Relaxed surfaces of AgCd3 (Pmmn)

Miller indices refer to the conventional cell with roughly a = 6.2 Å, b = 4.8 Å, c = 5.3 Å. A slab's termination, or an adsorbate's site, needn't be the most stable one. Unless it was free, the lattice is the bulk crystal's, which may come from another functional.

A (001) slab (6 Ag and 18 Cd atoms), relaxed in r2SCAN:
24
Lattice="4.792 0 0 0 6.1582 0 0 0 28.8603" pbc="T T F"
Cd 3.594 4.619 7.34
Ag 3.594 1.54 7.566
Cd 1.198 0.026 7.84
Cd 1.198 3.053 7.84
Cd 3.594 3.087 10.059
Cd 3.594 6.15 10.059
Ag 1.198 4.619 10.726
Cd 1.198 1.54 10.811
Cd 3.594 4.619 12.649
Ag 3.594 1.54 12.744
Cd 1.198 0.003 13.464
Cd 1.198 3.076 13.464
Cd 3.594 3.082 15.397
Cd 3.594 6.155 15.397
Ag 1.198 4.619 16.116
Cd 1.198 1.54 16.211
Cd 3.594 4.619 18.049
Ag 3.594 1.54 18.134
Cd 1.198 0.008 18.801
Cd 1.198 3.071 18.801
Cd 3.594 3.105 21.02
Cd 3.594 6.133 21.02
Ag 1.198 4.619 21.294
Cd 1.198 1.54 21.521

A (001) slab (6 Ag and 18 Cd atoms), relaxed in r2SCAN:
24
Lattice="4.792 0 0 0 6.1582 0 0 0 28.7056" pbc="T T F"
Cd 3.594 3.105 7.352
Cd 3.594 6.132 7.352
Cd 1.198 1.54 7.776
Ag 1.198 4.619 8.012
Cd 3.594 4.619 9.961
Ag 3.594 1.54 10.086
Cd 1.198 0.032 10.641
Cd 1.198 3.047 10.641
Cd 3.594 3.08 12.657
Cd 3.594 6.158 12.657
Ag 1.198 4.619 13.349
Cd 1.198 1.54 13.458
Cd 3.594 4.619 15.248
Ag 3.594 1.54 15.357
Cd 1.198 0.001 16.049
Cd 1.198 3.078 16.049
Cd 3.594 3.111 18.064
Cd 3.594 6.127 18.064
Ag 1.198 4.619 18.62
Cd 1.198 1.54 18.745
Ag 3.594 1.54 20.694
Cd 3.594 4.619 20.93
Cd 1.198 0.026 21.354
Cd 1.198 3.053 21.354

A (201) slab (8 Ag and 24 Cd atoms), relaxed in r2SCAN:
32
Lattice="4.792 0 0 0 12.3859 0 0 0 23.3397" pbc="T T F"
Cd 1.198 10.077 7.331
Cd 1.198 3.892 7.411
Cd 1.198 7.055 7.391
Ag 1.198 0.787 7.539
Cd 3.594 2.278 7.625
Cd 3.594 5.485 7.715
Cd 3.594 11.661 7.678
Ag 3.594 8.567 7.998
Cd 1.198 2.344 10.046
Ag 1.198 5.418 10.124
Cd 1.198 8.532 10.056
Cd 1.198 11.719 10.062
Cd 3.594 6.922 10.531
Cd 3.594 3.904 10.571
Cd 3.594 10.157 10.553
Ag 3.594 0.84 10.68
Ag 1.198 10.084 12.66
Cd 1.198 0.768 12.787
Cd 1.198 4.002 12.809
Cd 1.198 7.02 12.768
Ag 3.594 5.506 13.216
Cd 3.594 2.392 13.283
Cd 3.594 8.581 13.294
Cd 3.594 11.591 13.277
Ag 1.198 2.357 15.342
Cd 1.198 5.439 15.625
Cd 1.198 8.646 15.714
Cd 1.198 11.649 15.662
Ag 3.594 10.137 15.801
Cd 3.594 3.87 15.948
Cd 3.594 7.032 15.929
Cd 3.594 0.847 16.009

A (100) slab (12 Ag and 36 Cd atoms), relaxed in r2SCAN:
48
Lattice="4.792 0 0 0 10.7464 0 0 0 32.8827" pbc="T T F"
Cd 1.198 9.851 7.41
Cd 3.594 0.667 7.477
Cd 3.594 8.401 8.1
Ag 1.198 1.675 8.84
Cd 3.594 3.296 8.85
Ag 1.198 7.239 8.937
Cd 1.198 4.438 10.009
Cd 3.594 6.176 10.085
Cd 1.198 9.786 10.414
Cd 3.594 0.695 10.483
Cd 1.198 1.914 11.849
Cd 1.198 7.136 11.824
Ag 3.594 3.588 11.862
Ag 3.594 8.841 11.879
Cd 1.198 4.468 13.312
Cd 3.594 6.24 13.305
Cd 3.594 0.862 13.431
Cd 1.198 9.809 13.421
Ag 1.198 1.777 14.913
Cd 3.594 3.516 14.893
Ag 1.198 7.116 14.88
Cd 3.594 8.845 14.955
Cd 1.198 4.462 16.399
Cd 3.594 6.247 16.418
Cd 3.594 0.911 16.484
Cd 1.198 9.873 16.465
Cd 1.198 7.275 17.928
Cd 1.198 1.857 17.989
Ag 3.594 3.596 17.97
Ag 3.594 9.004 18.003
Cd 1.198 4.511 19.452
Cd 3.594 6.31 19.461
Cd 3.594 0.905 19.57
Cd 1.198 9.879 19.578
Ag 1.198 1.785 21.021
Cd 3.594 3.459 21.033
Ag 1.198 7.279 21.004
Cd 3.594 8.983 21.059
Cd 1.198 4.679 22.399
Cd 3.594 6.333 22.468
Cd 1.198 9.944 22.798
Cd 3.594 0.935 22.873
Ag 3.594 8.881 23.946
Cd 1.198 2.077 24.033
Ag 3.594 3.698 24.043
Cd 1.198 7.719 24.783
Cd 1.198 4.706 25.406
Cd 3.594 6.268 25.473

A (010) slab (6 Ag and 18 Cd atoms), relaxed in r2SCAN:
24
Lattice="5.3732 0 0 0 6.1582 0 0 0 26.3799" pbc="T T F"
Cd 3.55 1.54 6.937
Cd 0.888 3.099 6.928
Cd 0.888 6.138 6.928
Ag 3.576 4.619 7.146
Cd 4.474 0.024 9.491
Ag 1.761 1.54 9.54
Cd 4.474 3.056 9.491
Cd 1.832 4.619 9.505
Cd 3.52 1.54 11.958
Cd 0.903 3.088 11.967
Ag 3.615 4.619 11.969
Cd 0.903 6.149 11.967
Cd 4.47 0.009 14.413
Ag 1.758 1.54 14.411
Cd 4.47 3.07 14.413
Cd 1.853 4.619 14.422
Ag 3.612 4.619 16.84
Cd 3.541 1.54 16.875
Cd 0.899 3.103 16.889
Cd 0.899 6.135 16.889
Ag 1.798 1.54 19.234
Cd 1.823 4.619 19.443
Cd 4.486 0.02 19.452
Cd 4.486 3.059 19.452
